Relaxed surfaces of Fe3Co7 (P4/mmm)

Miller indices refer to the conventional cell with roughly a = 2.8 Å, c = 14.1 Å. A slab's termination, or an adsorbate's site, needn't be the most stable one. Unless it was free, the lattice is the bulk crystal's, which may come from another functional.

A (110) slab (35 Co and 15 Fe atoms, net moment 108.4 μB), relaxed in r2SCAN:
50
Lattice="3.984 0 0 0 14.1407 0 0 0 22.1081" pbc="T T F"
Fe 0 0 7.042
Co 1.992 1.427 7.148
Co 0 2.809 7.141
Fe 1.992 4.234 7.05
Co 1.992 7.07 7.149
Fe 1.992 9.907 7.05
Co 0 11.331 7.141
Co 1.992 12.714 7.148
Co 0 5.687 7.151
Co 0 8.454 7.151
Co 0 1.397 9.047
Co 1.992 2.847 9.045
Fe 0 4.239 9.047
Co 0 7.07 9.05
Fe 0 9.902 9.047
Co 1.992 11.293 9.045
Co 0 12.743 9.047
Fe 1.992 0 9.058
Co 1.992 5.647 9.063
Co 1.992 8.494 9.063
Fe 0 0 11.054
Co 1.992 1.416 11.054
Co 0 2.835 11.054
Fe 1.992 4.241 11.054
Co 0 5.667 11.054
Co 1.992 7.07 11.054
Co 0 8.474 11.054
Fe 1.992 9.899 11.054
Co 0 11.305 11.054
Co 1.992 12.725 11.054
Fe 1.992 0 13.05
Co 1.992 5.647 13.045
Co 1.992 8.494 13.045
Co 0 1.397 13.061
Co 1.992 2.847 13.063
Fe 0 4.239 13.062
Co 0 7.07 13.058
Fe 0 9.902 13.062
Co 1.992 11.293 13.063
Co 0 12.743 13.061
Co 1.992 1.427 14.96
Co 0 2.809 14.967
Co 0 5.687 14.957
Co 1.992 7.07 14.959
Co 0 8.454 14.957
Co 0 11.331 14.967
Co 1.992 12.714 14.96
Fe 0 0 15.067
Fe 1.992 4.234 15.058
Fe 1.992 9.907 15.058

A (110) slab with O added as an adsorbate (70 Co, 30 Fe and 1 O atoms, net moment 219.7 μB), relaxed in r2SCAN with the first 60 atoms held:
101
Lattice="7.9681 0 0 0 14.1407 0 0 0 22.1081" pbc="T T F"
Fe 0 0 5.792
Fe 3.984 0 5.792
Fe 1.992 4.234 5.8
Fe 5.976 4.234 5.8
Fe 1.992 9.907 5.8
Fe 5.976 9.907 5.8
Co 1.992 1.427 5.898
Co 5.976 1.427 5.898
Co 0 2.809 5.891
Co 3.984 2.809 5.891
Co 0 5.687 5.901
Co 3.984 5.687 5.901
Co 1.992 7.07 5.899
Co 5.976 7.07 5.899
Co 0 8.454 5.901
Co 3.984 8.454 5.901
Co 0 11.331 5.891
Co 3.984 11.331 5.891
Co 1.992 12.714 5.898
Co 5.976 12.714 5.898
Fe 1.992 0 7.808
Fe 5.976 0 7.808
Co 0 1.397 7.797
Co 3.984 1.397 7.797
Co 1.992 2.847 7.795
Co 5.976 2.847 7.795
Fe 0 4.239 7.797
Fe 3.984 4.239 7.797
Co 1.992 5.647 7.813
Co 5.976 5.647 7.813
Co 0 7.07 7.8
Co 3.984 7.07 7.8
Co 1.992 8.494 7.813
Co 5.976 8.494 7.813
Fe 0 9.902 7.797
Fe 3.984 9.902 7.797
Co 1.992 11.293 7.795
Co 5.976 11.293 7.795
Co 0 12.743 7.797
Co 3.984 12.743 7.797
Fe 0 0 9.804
Fe 3.984 0 9.804
Co 1.992 1.416 9.804
Co 5.976 1.416 9.804
Co 0 2.835 9.804
Co 3.984 2.835 9.804
Fe 1.992 4.241 9.804
Fe 5.976 4.241 9.804
Co 0 5.667 9.804
Co 3.984 5.667 9.804
Co 1.992 7.07 9.804
Co 5.976 7.07 9.804
Co 0 8.474 9.804
Co 3.984 8.474 9.804
Fe 1.992 9.899 9.804
Fe 5.976 9.899 9.804
Co 0 11.305 9.804
Co 3.984 11.305 9.804
Co 1.992 12.725 9.804
Co 5.976 12.725 9.804
Co 0.003 1.391 11.806
Co 3.981 1.391 11.806
Co 1.992 2.844 11.813
Co 5.976 2.829 11.8
Fe 3.995 4.246 11.833
Fe 7.957 4.246 11.833
Co 1.992 5.648 11.816
Co 5.976 5.661 11.783
Co 0.005 7.056 11.838
Co 3.979 7.056 11.838
Co 1.992 8.495 11.787
Co 5.976 8.489 11.804
Fe 0.002 9.908 11.8
Fe 3.982 9.908 11.8
Co 1.992 11.301 11.808
Co 5.976 11.298 11.807
Co 0 12.741 11.808
Co 3.984 12.741 11.808
Fe 1.992 14.134 11.798
Fe 5.976 14.131 11.793
Co 1.992 1.407 13.711
Co 5.976 1.406 13.698
Co 0.018 2.767 13.713
Co 3.966 2.767 13.713
Co 1.992 7.078 13.714
Co 0.012 8.493 13.696
Co 3.972 8.493 13.696
Co 0.002 11.336 13.714
Co 3.982 11.336 13.714
Co 1.992 12.712 13.715
Co 5.976 12.712 13.708
Fe 5.976 4.105 13.847
Fe 1.992 4.221 13.794
Co 4.037 5.671 13.794
Co 7.915 5.671 13.794
Co 5.976 7.238 13.791
Fe 1.992 9.926 13.806
Fe 5.976 9.942 13.807
Fe 3.986 14.131 13.818
Fe 7.966 14.131 13.818
O 5.976 5.705 14.83

A (110) slab with O added as an adsorbate (70 Co, 30 Fe and 1 O atoms, net moment 219.8 μB), relaxed in r2SCAN with the first 60 atoms held:
101
Lattice="7.9681 0 0 0 14.1407 0 0 0 22.1081" pbc="T T F"
Fe 0 0 5.792
Fe 3.984 0 5.792
Fe 1.992 4.234 5.8
Fe 5.976 4.234 5.8
Fe 1.992 9.907 5.8
Fe 5.976 9.907 5.8
Co 1.992 1.427 5.898
Co 5.976 1.427 5.898
Co 0 2.809 5.891
Co 3.984 2.809 5.891
Co 0 5.687 5.901
Co 3.984 5.687 5.901
Co 1.992 7.07 5.899
Co 5.976 7.07 5.899
Co 0 8.454 5.901
Co 3.984 8.454 5.901
Co 0 11.331 5.891
Co 3.984 11.331 5.891
Co 1.992 12.714 5.898
Co 5.976 12.714 5.898
Fe 1.992 0 7.808
Fe 5.976 0 7.808
Co 0 1.397 7.797
Co 3.984 1.397 7.797
Co 1.992 2.847 7.795
Co 5.976 2.847 7.795
Fe 0 4.239 7.797
Fe 3.984 4.239 7.797
Co 1.992 5.647 7.813
Co 5.976 5.647 7.813
Co 0 7.07 7.8
Co 3.984 7.07 7.8
Co 1.992 8.494 7.813
Co 5.976 8.494 7.813
Fe 0 9.902 7.797
Fe 3.984 9.902 7.797
Co 1.992 11.293 7.795
Co 5.976 11.293 7.795
Co 0 12.743 7.797
Co 3.984 12.743 7.797
Fe 0 0 9.804
Fe 3.984 0 9.804
Co 1.992 1.416 9.804
Co 5.976 1.416 9.804
Co 0 2.835 9.804
Co 3.984 2.835 9.804
Fe 1.992 4.241 9.804
Fe 5.976 4.241 9.804
Co 0 5.667 9.804
Co 3.984 5.667 9.804
Co 1.992 7.07 9.804
Co 5.976 7.07 9.804
Co 0 8.474 9.804
Co 3.984 8.474 9.804
Fe 1.992 9.899 9.804
Fe 5.976 9.899 9.804
Co 0 11.305 9.804
Co 3.984 11.305 9.804
Co 1.992 12.725 9.804
Co 5.976 12.725 9.804
Fe 1.992 0 11.782
Fe 5.976 0 11.818
Co 0.003 1.39 11.832
Co 3.981 1.39 11.832
Co 5.976 2.845 11.813
Co 1.992 2.852 11.814
Fe 3.988 4.246 11.804
Fe 7.964 4.246 11.804
Co 1.992 5.655 11.788
Co 5.976 5.655 11.793
Co 0 7.07 11.805
Co 3.984 7.07 11.805
Co 1.992 8.486 11.788
Co 5.976 8.486 11.793
Fe 3.988 9.895 11.804
Fe 7.964 9.895 11.804
Co 1.992 11.289 11.814
Co 5.976 11.296 11.813
Co 0.003 12.75 11.832
Co 3.981 12.75 11.832
Co 5.976 1.422 13.719
Co 3.989 2.846 13.705
Co 7.963 2.846 13.705
Co 0 5.695 13.707
Co 3.984 5.695 13.707
Co 1.992 7.07 13.708
Co 5.976 7.07 13.714
Co 0 8.446 13.707
Co 3.984 8.446 13.707
Co 3.989 11.295 13.705
Co 7.963 11.295 13.705
Co 5.976 12.719 13.719
Co 1.992 1.539 13.785
Fe 1.992 4.262 13.796
Fe 5.976 4.25 13.803
Fe 1.992 9.879 13.796
Fe 5.976 9.89 13.803
Co 1.992 12.601 13.785
Fe 0.007 0 13.897
Fe 3.977 0 13.897
O 1.992 0 14.828

A (110) slab with O added as an adsorbate (70 Co, 30 Fe and 1 O atoms, net moment 219.6 μB), relaxed in r2SCAN with the first 60 atoms held:
101
Lattice="7.9681 0 0 0 14.1407 0 0 0 22.1081" pbc="T T F"
Fe 0 0 5.792
Fe 3.984 0 5.792
Fe 1.992 4.234 5.8
Fe 5.976 4.234 5.8
Fe 1.992 9.907 5.8
Fe 5.976 9.907 5.8
Co 1.992 1.427 5.898
Co 5.976 1.427 5.898
Co 0 2.809 5.891
Co 3.984 2.809 5.891
Co 0 5.687 5.901
Co 3.984 5.687 5.901
Co 1.992 7.07 5.899
Co 5.976 7.07 5.899
Co 0 8.454 5.901
Co 3.984 8.454 5.901
Co 0 11.331 5.891
Co 3.984 11.331 5.891
Co 1.992 12.714 5.898
Co 5.976 12.714 5.898
Fe 1.992 0 7.808
Fe 5.976 0 7.808
Co 0 1.397 7.797
Co 3.984 1.397 7.797
Co 1.992 2.847 7.795
Co 5.976 2.847 7.795
Fe 0 4.239 7.797
Fe 3.984 4.239 7.797
Co 1.992 5.647 7.813
Co 5.976 5.647 7.813
Co 0 7.07 7.8
Co 3.984 7.07 7.8
Co 1.992 8.494 7.813
Co 5.976 8.494 7.813
Fe 0 9.902 7.797
Fe 3.984 9.902 7.797
Co 1.992 11.293 7.795
Co 5.976 11.293 7.795
Co 0 12.743 7.797
Co 3.984 12.743 7.797
Fe 0 0 9.804
Fe 3.984 0 9.804
Co 1.992 1.416 9.804
Co 5.976 1.416 9.804
Co 0 2.835 9.804
Co 3.984 2.835 9.804
Fe 1.992 4.241 9.804
Fe 5.976 4.241 9.804
Co 0 5.667 9.804
Co 3.984 5.667 9.804
Co 1.992 7.07 9.804
Co 5.976 7.07 9.804
Co 0 8.474 9.804
Co 3.984 8.474 9.804
Fe 1.992 9.899 9.804
Fe 5.976 9.899 9.804
Co 0 11.305 9.804
Co 3.984 11.305 9.804
Co 1.992 12.725 9.804
Co 5.976 12.725 9.804
Co 0.002 1.394 11.805
Co 3.988 1.396 11.81
Co 1.994 2.844 11.816
Co 5.981 2.841 11.808
Fe 0.01 4.244 11.828
Fe 3.975 4.234 11.817
Co 1.996 5.659 11.8
Co 5.983 5.652 11.801
Co 3.988 7.067 11.812
Co 7.965 7.059 11.831
Co 1.996 8.474 11.819
Co 5.981 8.498 11.787
Fe 0.005 9.909 11.801
Fe 3.986 9.908 11.804
Co 1.995 11.297 11.808
Co 5.976 11.298 11.811
Co 0.001 12.742 11.809
Co 3.986 12.742 11.809
Fe 1.995 14.138 11.796
Fe 5.976 14.137 11.799
Co 1.986 1.42 13.703
Co 5.963 1.418 13.71
Co 3.976 2.788 13.717
Co 7.952 2.768 13.707
Co 4.045 5.676 13.71
Co 5.987 7.09 13.708
Co 0 8.506 13.693
Co 3.973 8.474 13.684
Co 0.005 11.339 13.714
Co 3.991 11.336 13.718
Co 1.996 12.714 13.708
Co 5.981 12.709 13.714
Fe 5.969 4.207 13.796
Co 7.915 5.69 13.774
Co 2.002 7.122 13.846
Fe 1.995 9.923 13.81
Fe 5.977 9.911 13.805
Fe 0.002 14.132 13.815
Fe 3.984 14.135 13.82
Fe 1.996 4.208 13.88
O 1.491 5.685 14.929

A (110) slab (70 Co and 30 Fe atoms, net moment 219.1 μB), relaxed in r2SCAN with the first 60 atoms held:
100
Lattice="7.9681 0 0 0 14.1407 0 0 0 22.1081" pbc="T T F"
Fe 0 0 5.792
Fe 3.984 0 5.792
Fe 1.992 4.234 5.8
Fe 5.976 4.234 5.8
Fe 1.992 9.907 5.8
Fe 5.976 9.907 5.8
Co 1.992 1.427 5.898
Co 5.976 1.427 5.898
Co 0 2.809 5.891
Co 3.984 2.809 5.891
Co 0 5.687 5.901
Co 3.984 5.687 5.901
Co 1.992 7.07 5.899
Co 5.976 7.07 5.899
Co 0 8.454 5.901
Co 3.984 8.454 5.901
Co 0 11.331 5.891
Co 3.984 11.331 5.891
Co 1.992 12.714 5.898
Co 5.976 12.714 5.898
Fe 1.992 0 7.808
Fe 5.976 0 7.808
Co 0 1.397 7.797
Co 3.984 1.397 7.797
Co 1.992 2.847 7.795
Co 5.976 2.847 7.795
Fe 0 4.239 7.797
Fe 3.984 4.239 7.797
Co 1.992 5.647 7.813
Co 5.976 5.647 7.813
Co 0 7.07 7.8
Co 3.984 7.07 7.8
Co 1.992 8.494 7.813
Co 5.976 8.494 7.813
Fe 0 9.902 7.797
Fe 3.984 9.902 7.797
Co 1.992 11.293 7.795
Co 5.976 11.293 7.795
Co 0 12.743 7.797
Co 3.984 12.743 7.797
Fe 0 0 9.804
Fe 3.984 0 9.804
Co 1.992 1.416 9.804
Co 5.976 1.416 9.804
Co 0 2.835 9.804
Co 3.984 2.835 9.804
Fe 1.992 4.241 9.804
Fe 5.976 4.241 9.804
Co 0 5.667 9.804
Co 3.984 5.667 9.804
Co 1.992 7.07 9.804
Co 5.976 7.07 9.804
Co 0 8.474 9.804
Co 3.984 8.474 9.804
Fe 1.992 9.899 9.804
Fe 5.976 9.899 9.804
Co 0 11.305 9.804
Co 3.984 11.305 9.804
Co 1.992 12.725 9.804
Co 5.976 12.725 9.804
Fe 1.992 0 11.807
Fe 5.976 0 11.804
Co 0.001 1.399 11.814
Co 3.983 1.399 11.814
Co 1.992 2.844 11.815
Co 5.976 2.845 11.814
Fe 0 4.24 11.815
Fe 3.984 4.24 11.815
Co 1.992 5.65 11.796
Co 5.976 5.65 11.796
Co 0 7.07 11.81
Co 3.984 7.07 11.81
Co 1.992 8.49 11.796
Co 5.976 8.49 11.796
Fe 0 9.901 11.815
Fe 3.984 9.901 11.815
Co 1.992 11.296 11.815
Co 5.976 11.295 11.814
Co 0.001 12.742 11.814
Co 3.983 12.742 11.814
Co 1.992 1.433 13.719
Co 5.976 1.429 13.715
Co 0 2.808 13.722
Co 3.984 2.808 13.722
Co 0 5.689 13.711
Co 3.984 5.689 13.711
Co 1.992 7.07 13.714
Co 5.976 7.07 13.714
Co 0 8.452 13.711
Co 3.984 8.452 13.711
Co 0 11.332 13.722
Co 3.984 11.332 13.722
Co 1.992 12.707 13.719
Co 5.976 12.712 13.715
Fe 0.001 0 13.821
Fe 3.983 0 13.821
Fe 1.992 4.236 13.812
Fe 5.976 4.238 13.81
Fe 1.992 9.904 13.812
Fe 5.976 9.903 13.81
